Relaxed surfaces of La3TaO7 (Cmcm)

Miller indices refer to the conventional cell with roughly a = 11.2 Å, b = 7.6 Å, c = 7.8 Å. A slab's termination, or an adsorbate's site, needn't be the most stable one. Unless it was free, the lattice is the bulk crystal's, which may come from another functional.

A (101) slab (24 La, 56 O and 8 Ta atoms), relaxed in r2SCAN:
88
Lattice="7.5795 0 0 0 13.6346 0 0 0 28.4164" pbc="T T F"
O 3.69 0.445 8.247
O 5.265 3.119 8.562
O 1.398 10.079 8.631
O 0.01 13.625 8.735
O 2.331 3.246 8.788
O 6.034 9.964 8.83
O 3.687 6.771 8.866
O 7.073 7.275 9.017
La 1.997 12.669 9.24
Ta 3.748 2.059 9.276
La 5.668 12.528 9.341
La 1.621 5.83 9.407
Ta 0.022 9.073 9.446
La 3.601 9.075 9.409
La 7.485 2.21 9.485
La 5.347 5.304 9.473
O 3.757 11.391 10.118
O 5.364 1.039 10.209
O 7.429 4.524 10.199
O 1.607 8.035 10.377
O 2.442 1.098 10.514
O 4.152 3.331 11.011
O 7.221 9.685 11.23
O 1.311 12.205 11.573
O 2.278 5.442 11.679
O 4.012 8.948 11.722
O 6.094 12.3 11.812
O 7.425 2.141 11.869
O 5.115 5.768 11.87
La 5.315 1.256 12.483
Ta 3.797 4.401 12.545
La 3.811 11.254 12.543
La 0.097 4.428 12.624
La 5.971 7.974 12.581
Ta 7.563 11.215 12.602
La 1.547 0.789 12.733
La 2.221 7.682 12.738
O 2.358 3.197 13.224
O 1.455 9.995 13.23
O 0.174 6.746 13.383
O 3.618 13.527 13.362
O 5.19 3.468 13.581
O 6.118 10.216 13.614
O 3.444 5.583 14.247
O 0.346 12.326 14.169
O 6.179 0.807 14.835
O 5.252 7.694 14.802
O 3.616 11.163 15.034
O 0.172 4.382 15.055
O 1.431 1.078 15.193
O 2.335 7.914 15.186
La 2.243 3.485 15.683
La 1.568 10.228 15.679
Ta 3.806 6.695 15.814
La 5.399 9.936 15.836
La 3.693 13.481 15.792
La 6.054 3.019 15.933
La 7.558 6.656 15.874
Ta 7.572 13.508 15.871
O 3.944 2.134 16.547
O 6.254 12.141 16.546
O 5.276 5.609 16.605
O 7.357 8.961 16.694
O 1.512 12.467 16.737
O 2.479 5.704 16.844
O 4.149 8.224 17.187
O 7.217 0.944 17.406
O 1.348 3.176 17.902
O 2.182 9.874 18.039
O 6.006 3.236 18.208
O 3.94 13.385 18.217
O 0.033 6.519 18.298
La 3.884 2.065 18.931
La 6.023 12.605 18.944
La 0.188 8.834 19.007
Ta 3.768 8.836 18.971
La 2.169 12.079 19.009
Ta 0.042 2.216 19.141
La 5.701 5.381 19.076
La 1.793 5.24 19.176
O 4.296 10.634 19.4
O 1.458 1.029 19.629
O 5.335 7.945 19.586
O 0.103 11.139 19.55
O 3.78 4.285 19.681
O 2.392 7.83 19.785
O 6.104 1.156 19.855
O 0.1 3.83 20.169

A (110) slab (12 La, 28 O and 4 Ta atoms), relaxed in r2SCAN with the first 17 atoms held:
44
Lattice="6.7612 0 0 0 7.7778 0 0 0 28.1939" pbc="T T F"
La 2.573 5.833 11.998
Ta 6.373 0 12.156
Ta 6.373 3.889 12.156
La 3.41 1.944 12.314
O 1.55 0.257 12.537
O 1.55 3.632 12.537
O 6.638 5.833 12.548
O 6.006 0.257 14.097
O 6.006 3.632 14.097
O 2.837 5.833 14.323
O 3.047 1.944 14.632
La 5.125 5.833 14.847
La 1.736 0 15.294
La 1.736 3.889 15.294
La 5.107 1.944 15.742
O 0.424 5.833 15.956
O 0.634 1.944 16.265
O 1.91 0.211 8.104
O 5.297 5.921 8.137
O 5.457 1.952 8.411
La 0.775 6.069 8.537
La 4.115 0.051 8.975
La 4.484 3.969 9.239
La 0.771 1.824 9.385
O 2.796 5.65 9.657
O 3.035 2.111 10.021
O 6.739 4.141 10.196
O 0.017 7.505 10.24
O 4.437 7.516 11.742
O 6.087 1.941 11.755
O 4.452 4.179 11.785
O 4.037 7.436 16.35
O 4.172 4.093 16.407
O 1.867 4.187 17.749
O 3.659 1.836 17.876
Ta 3.957 7.681 18.178
La 0.227 5.769 18.313
Ta 3.884 3.876 18.426
O 2.021 7.545 18.5
O 5.804 0.24 18.59
La 1.027 2.087 18.627
O 5.825 3.593 18.7
O 4.272 5.809 18.718
O 2.916 3.285 19.877

A (210) slab (30 La, 70 O and 10 Ta atoms), relaxed in r2SCAN:
110
Lattice="7.7778 0 0 0 18.8468 0 0 0 26.9187" pbc="T T F"
O 3.923 2.576 7.734
O 7.743 2.576 7.734
La 5.833 1.396 7.833
O 1.944 12.293 7.88
O 1.944 7.86 8.115
La 1.944 9.994 8.269
O 0.061 15.445 8.709
O 3.828 15.445 8.709
O 1.944 4.245 9.026
La 0.11 13.12 9.079
La 3.779 13.12 9.079
Ta 0.054 3.761 9.188
Ta 3.834 3.761 9.188
O 4.056 10.402 9.31
O 7.61 10.402 9.31
O 5.833 3.278 9.408
O 4.277 5.577 9.358
O 7.39 5.577 9.358
O 5.833 18.806 9.527
La 5.833 16.261 9.582
La 1.944 6.652 9.92
La 1.944 16.227 9.888
O 5.833 13.897 9.965
La 5.833 7.33 10.096
O 1.944 18.535 10.142
O 1.944 13.839 10.31
O 0.275 2.999 10.884
O 3.614 2.999 10.884
O 0.167 8.08 10.98
O 3.722 8.08 10.98
O 1.944 10.379 11.003
Ta 3.898 10.067 11.194
Ta 7.769 10.067 11.194
La 0.048 0.355 11.318
La 3.841 0.355 11.318
O 5.833 9.714 11.524
O 4.111 12.002 11.548
O 7.556 12.002 11.548
O 4.1 16.672 11.485
O 7.567 16.672 11.485
La 5.833 3.832 12.02
O 5.833 6.254 12.1
O 5.833 1.502 12.232
O 1.944 5.928 12.33
La 5.833 13.656 12.305
La 1.944 12.824 12.404
O 1.944 1.246 12.554
La 1.944 3.615 12.752
O 0.244 9.711 13.225
O 3.645 9.711 13.225
O 0.239 14.393 13.245
O 3.65 14.393 13.245
O 1.944 16.752 13.31
La 0 6.933 13.459
La 3.889 6.933 13.459
Ta 0 16.356 13.459
Ta 3.889 16.356 13.459
O 5.833 15.961 13.608
O 4.133 4.155 13.694
O 7.534 4.155 13.694
O 4.128 18.32 13.674
O 7.539 18.32 13.674
La 5.833 10.251 14.166
O 5.833 12.62 14.365
La 5.833 1.042 14.515
La 1.944 0.209 14.614
O 5.833 7.938 14.589
O 1.944 12.364 14.686
O 1.944 7.612 14.819
La 1.944 10.034 14.899
O 0.222 1.864 15.37
O 3.667 1.864 15.37
O 1.944 4.152 15.395
O 0.211 16.041 15.434
O 3.678 16.041 15.434
La 3.937 13.511 15.6
La 7.73 13.511 15.6
Ta 0.009 3.799 15.725
Ta 3.88 3.799 15.725
O 5.833 3.487 15.916
O 4.056 5.786 15.938
O 7.611 5.786 15.938
O 4.164 10.867 16.035
O 7.503 10.867 16.035
O 5.833 0.027 16.609
La 1.944 6.535 16.823
O 5.833 14.178 16.777
La 5.833 7.214 16.999
La 5.833 16.486 17.031
O 1.944 18.816 16.954
La 1.944 16.451 17.337
O 1.944 13.906 17.392
O 1.944 10.588 17.511
O 0.167 3.464 17.609
O 3.722 3.464 17.609
O 0.388 8.289 17.561
O 3.501 8.289 17.561
Ta 3.943 10.105 17.73
Ta 7.723 10.105 17.73
La 3.999 0.746 17.839
La 7.668 0.746 17.839
O 5.833 9.621 17.893
O 3.95 17.268 18.21
O 7.717 17.268 18.21
La 5.833 3.872 18.649
O 5.833 6.006 18.804
O 5.833 1.573 19.039
La 1.944 12.47 19.085
O 0.034 11.29 19.184
O 3.854 11.29 19.184

A (332) slab (36 La, 84 O and 12 Ta atoms), relaxed in r2SCAN with the first 48 atoms held:
132
Lattice="6.7612 0 0 -1.7355 26.4962 0 0 0 26.5773" pbc="T T F"
La -0.876 25.023 11.323
O 4.062 5.408 11.387
O 1.859 7.261 11.505
O 5.45 11.673 11.513
La 0.838 20.398 11.712
O 1.411 24.774 11.785
La 4.248 0.451 11.851
O 5.35 2.623 11.917
La 0 13.699 11.851
La 5.923 7 11.99
O 1.311 15.725 12.189
O 4.903 20.137 12.196
O 2.699 21.99 12.315
La 0.876 2.375 12.378
O 4.271 17.465 12.517
O 0.186 9.194 12.558
O 1.758 4.669 12.761
Ta 2.124 8.787 12.772
O 2.49 12.905 12.784
Ta 4.637 22.035 12.772
O 6.739 0.11 13.027
O 4.062 8.38 12.986
La 3.372 15.199 13.166
O -0.186 22.081 13.23
O 4.371 23.934 13.348
O 2.937 1.849 13.355
La 5.086 10.574 13.554
O 5.659 14.951 13.627
La 4.248 3.875 13.693
La 0 17.124 13.693
O 1.102 19.296 13.759
La 1.675 23.673 13.833
O 5.559 5.901 14.032
O 2.39 10.313 14.039
O 0.186 12.166 14.157
La 3.389 19.048 14.221
O 1.758 7.641 14.36
O 2.699 25.867 14.4
O -0.022 3.082 14.626
Ta 2.124 12.212 14.615
O 4.271 21.342 14.603
Ta 4.637 25.46 14.615
O -0.186 25.053 14.829
O 2.49 16.782 14.869
La 0.859 5.376 15.009
O 4.062 12.257 15.072
O 1.859 14.11 15.19
O 5.45 18.522 15.198
O 1.43 0.817 7.743
O 5.199 14.267 7.772
O 5.635 5.067 7.918
La 0.713 13.89 8.1
O 1.603 18.262 8.17
O 3.607 22.42 8.249
La 5.941 0.53 8.268
La 0.233 6.682 8.392
O 1.228 8.92 8.506
La 2.769 20.061 8.489
O 3.991 1.747 8.814
La -0.961 22.199 8.824
O 2.699 14.925 8.89
O 2.466 6.147 9.148
O 4.441 10.545 9.114
Ta 2.08 1.779 9.208
Ta 4.588 15.217 9.277
O 0.167 24.093 9.334
La 3.275 8.513 9.406
O 0.138 2.201 9.493
O 4.984 19.871 9.46
O 4.328 17.083 9.617
O 1.196 21.397 9.596
La 5.071 3.907 9.704
O 0.986 12.427 9.695
O -0.164 15.248 9.695
O 5.586 7.94 9.868
La -0.132 10.162 9.986
La 1.55 17 9.984
La 2.372 23.478 9.965
O 3.853 25.725 10.04
O 2.407 3.503 10.167
O 0.207 5.329 10.506
La 3.369 12.05 10.46
O 2.067 0.674 10.706
O 2.721 19.048 10.772
Ta 2.173 5.386 10.903
O 4.442 14.277 10.903
Ta 4.692 18.607 10.915
O 4.989 22.76 10.963
O 2.484 9.948 11.2
O -0.185 18.212 11.221
La 4.15 7.391 15.425
La -0.134 20.712 15.423
La 2.542 0.87 15.46
O 5.476 9.482 15.545
La -0.805 13.887 15.702
O 4.319 2.55 15.802
O 3.099 5.251 15.824
O 1.388 22.56 15.839
O 6.627 0.504 15.885
O 0.223 16.165 16.178
O 2.193 19.824 16.304
O 4.315 24.4 16.274
La 0.964 9.169 16.367
Ta 6.286 2.338 16.453
O 1.819 11.565 16.515
O 4.12 15.294 16.472
Ta 2.208 15.58 16.492
O 1.41 2.6 16.893
O 6.024 4.356 16.862
O -0.199 7.015 16.918
O 3.14 8.78 17.008
La 3.425 22.057 17.14
La 4.451 10.695 17.198
La 5.296 17.306 17.167
O -1.046 21.943 17.203
La 0.191 23.919 17.215
O 1.233 26.114 17.327
La 3.354 3.934 17.695
O 5.618 12.759 17.741
O 2.762 17.235 17.725
O 1.544 14.436 17.838
Ta 1.922 18.943 17.906
La 3.284 25.827 17.902
O 5.441 1.766 18.057
O -0.168 10.227 18.145
O 0.082 18.821 18.112
Ta -0.309 5.598 18.175
O 2.343 23.746 18.287
La 0.781 12.241 18.511
O 1.352 5.048 18.734
O 2.829 20.117 18.926
O 4.881 5.388 19.098

A (221) slab (24 La, 56 O and 8 Ta atoms), relaxed in r2SCAN with the first 33 atoms held:
88
Lattice="6.7612 0 0 2.5129 16.7743 0 0 0 27.2266" pbc="T T F"
O 1.758 5.55 11.429
La 5.086 11.507 11.569
O 6.947 13.156 11.993
O 2.39 11.301 12.08
O 6.739 1.048 12.194
O 2.937 2.813 12.33
La 4.248 4.864 12.443
Ta 2.124 13.251 12.443
O 5.559 6.915 12.557
O 1.758 8.68 12.692
O 8.62 15.201 12.807
O 4.062 13.347 12.893
La 5.923 14.995 13.318
O 6.739 4.178 13.458
O 4.434 0.464 13.641
La 7.62 6.5 13.586
O 5.35 10.637 13.726
Ta 6.373 0.083 13.899
La 4.248 8.47 13.899
O 3.147 6.304 14.071
La 7.638 10.441 14.211
O 4.062 16.477 14.156
O 8.519 12.763 14.339
La 2.573 1.946 14.479
O 4.434 3.594 14.904
O 6.638 1.739 14.99
O 6.739 8.26 15.105
O 2.937 10.026 15.24
Ta 6.373 3.69 15.354
La 4.248 12.077 15.354
O 5.559 14.128 15.467
O 8.519 15.893 15.603
O 6.107 5.64 15.717
O 3.592 2.805 7.321
O 7.1 3.003 7.467
O 7.871 13.091 7.949
Ta 1.984 2.631 8.208
O 5.768 9.083 8.195
La 5.233 4.236 8.376
La 7.021 10.891 8.399
La 3.32 12.929 8.459
O 4.452 14.883 8.716
O 7.005 5.883 8.895
O 3.838 6.148 9.273
O 2.18 4.064 9.351
O 2.458 10.693 9.372
O 5.432 12.258 9.378
La 6.663 14.454 9.475
O 1.914 1.401 9.623
Ta 1.955 6.126 9.68
O 7.923 16.478 9.697
O 1.682 7.969 9.941
La 5.646 7.94 9.97
La 3.335 16.032 10.404
O 5.366 3.482 10.528
O 2.521 13.703 10.555
O 6.925 10.047 10.762
Ta 2.13 9.66 10.981
La 4.333 1.1 11.111
O 4.029 9.244 11.271
O 5.564 15.928 11.252
La 0.831 3.15 11.4
O 1.562 3.785 15.792
La 3.414 5.467 16.276
O 4.407 7.754 16.407
O 6.602 11.581 16.417
La 7.644 13.903 16.512
O 2.971 1.135 16.581
La 4.375 15.767 16.777
O 1.531 6.963 16.921
Ta 6.357 7.243 16.862
O 6.072 3.236 17.298
La 2.674 9.005 17.288
O 3.266 13.501 17.336
La 5.188 0.723 17.504
O 4.412 10.684 17.69
O 6.546 15.444 17.764
O 6.684 8.911 18.006
La 1.901 2.455 18.093
Ta 6.438 10.792 18.114
O 0.659 0.478 18.196
O 5.651 6.184 18.264
O 3.066 4.535 18.413
O 8.355 11.02 18.513
O 4.051 2.062 19.121
La 3.537 12.255 19.088
La 5.009 4.086 19.208
O 5.805 11.861 19.522

A (111) slab (18 La, 42 O and 6 Ta atoms), relaxed in r2SCAN with the first 26 atoms held:
66
Lattice="6.7612 0 0 2.5129 9.9947 0 0 0 30.2295" pbc="T T F"
O 1.55 2.726 12.07
O 3.047 0.097 12.64
O 6.739 7.211 12.705
La 2.573 4.778 13.032
O 6.006 1.747 13.283
O 6.638 4.433 13.461
La 7.62 9.395 13.503
O 4.434 6.232 13.918
O 3.147 9.067 13.911
La 1.736 1.195 14.377
Ta 6.373 6.192 14.377
O 2.837 3.318 14.842
O 1.55 6.153 14.835
La 5.125 2.989 15.25
O 6.107 7.952 15.292
O 4.226 0.643 15.47
La 3.41 7.606 15.721
O 6.006 5.173 16.048
O 7.186 2.292 16.113
O 4.434 9.658 16.683
La 1.736 4.221 16.819
Ta 6.373 9.219 16.819
O 8.311 8.779 16.954
O 3.047 6.15 17.525
O 4.226 3.269 17.589
La 6.822 0.836 17.917
O 0.586 0.985 8.071
La 4.854 9.072 8.259
La 0.982 3.321 8.749
O 1.938 5.401 8.682
O 2.582 8.363 8.695
O 3.092 2.962 9.137
O 7.004 9.947 9.057
O 5.383 7.173 9.391
Ta 6.369 0.043 9.483
La 4.087 5.111 9.644
La 7.687 6.931 10.133
O 4.222 9.933 10.198
O 6.115 1.886 10.402
O 6.682 4.555 10.534
La 3.515 1.514 10.851
O 2.976 6.26 11.242
O 8.588 9.108 11.224
O 4.429 3.619 11.806
Ta 6.387 3.15 11.935
La 4.227 8.226 11.957
O 5.972 7.796 18.176
O 4.13 0.469 18.319
La 5.159 5.395 18.341
O 1.895 2.315 18.767
O 7.375 5.123 18.937
Ta 3.78 2.196 19.215
La 8.369 7.307 19.197
O 5.738 2.204 19.715
O 2.824 9.384 19.736
O 3.592 4.039 20.082
La 5.136 8.985 20.175
O 4.04 6.758 20.538
O 3.478 1.179 20.83
O 7.15 8.336 20.893
La 0.889 3.498 21.054
La 5.716 0.435 21.473
Ta 4.004 5.145 21.535
O 5.661 4.559 22.049
O 0.636 1.621 22.081
O 2.488 4.855 22.491

A (201) slab (18 La, 42 O and 6 Ta atoms), relaxed in r2SCAN with the first 33 atoms held:
66
Lattice="7.5795 0 0 -3.7897 9.5837 0 0 0 30.5056" pbc="T T F"
La -1.529 9.446 12.298
O 5.192 1.904 12.35
O 2.387 6.686 12.364
O 4.264 4.504 12.507
O 2.387 2.321 12.651
O -2.387 7.103 12.664
La 2.26 9.145 12.717
La 0 6.082 13.643
Ta 3.79 6.082 13.643
O 0.187 8.511 13.597
O -0.187 3.652 13.69
O 1.402 0.259 14.636
La 5.319 3.019 14.57
O 2.387 5.06 14.623
O 3.316 7.66 14.779
O 6.177 0.675 14.936
O 5.192 5.477 14.923
La 1.529 2.717 14.989
O 3.603 2.083 15.869
La 0 9.238 15.916
Ta 3.79 9.238 15.916
O 0.187 6.809 15.962
La 2.26 6.175 16.842
O 6.177 3.415 16.908
O -2.387 8.216 16.895
O 0.474 1.232 17.052
O 1.402 3.832 17.209
O 2.387 8.633 17.195
La -1.529 5.873 17.261
O 3.976 5.239 18.141
O 3.603 0.381 18.234
Ta 0 2.81 18.188
La 3.79 2.81 18.188
O 1.217 9.442 7.893
O -1.853 9.524 8.465
La 3.446 9.274 9.01
Ta -0.113 9.197 9.12
O 3.648 7.1 9.387
O -0.527 7.327 9.447
O 5.276 3.539 10.18
La 1.585 6.277 10.154
O 3.403 1.124 10.401
La -2.241 5.881 10.449
O 2.332 3.895 10.456
O 1.412 8.726 10.495
O 0.225 0.512 11.234
Ta 3.808 2.872 11.25
O -0.163 5.294 11.399
La 0.118 2.965 11.469
O 1.084 6.683 18.943
La -2.175 9.217 19.12
O 6.095 1.882 19.219
O -1.648 6.866 19.348
O 1.477 2.084 19.388
La 1.631 9.06 19.447
O -0.22 4.233 19.559
O 3.627 8.315 20.263
La 3.917 6.079 20.43
Ta -0.049 6.358 20.531
O 3.807 3.546 20.562
O 0.028 8.161 20.99
La 5.947 3.161 21.333
La 1.678 3.279 21.424
O 1.514 5.599 21.428
O -1.516 5.499 21.574
O 0.034 2.312 22.433
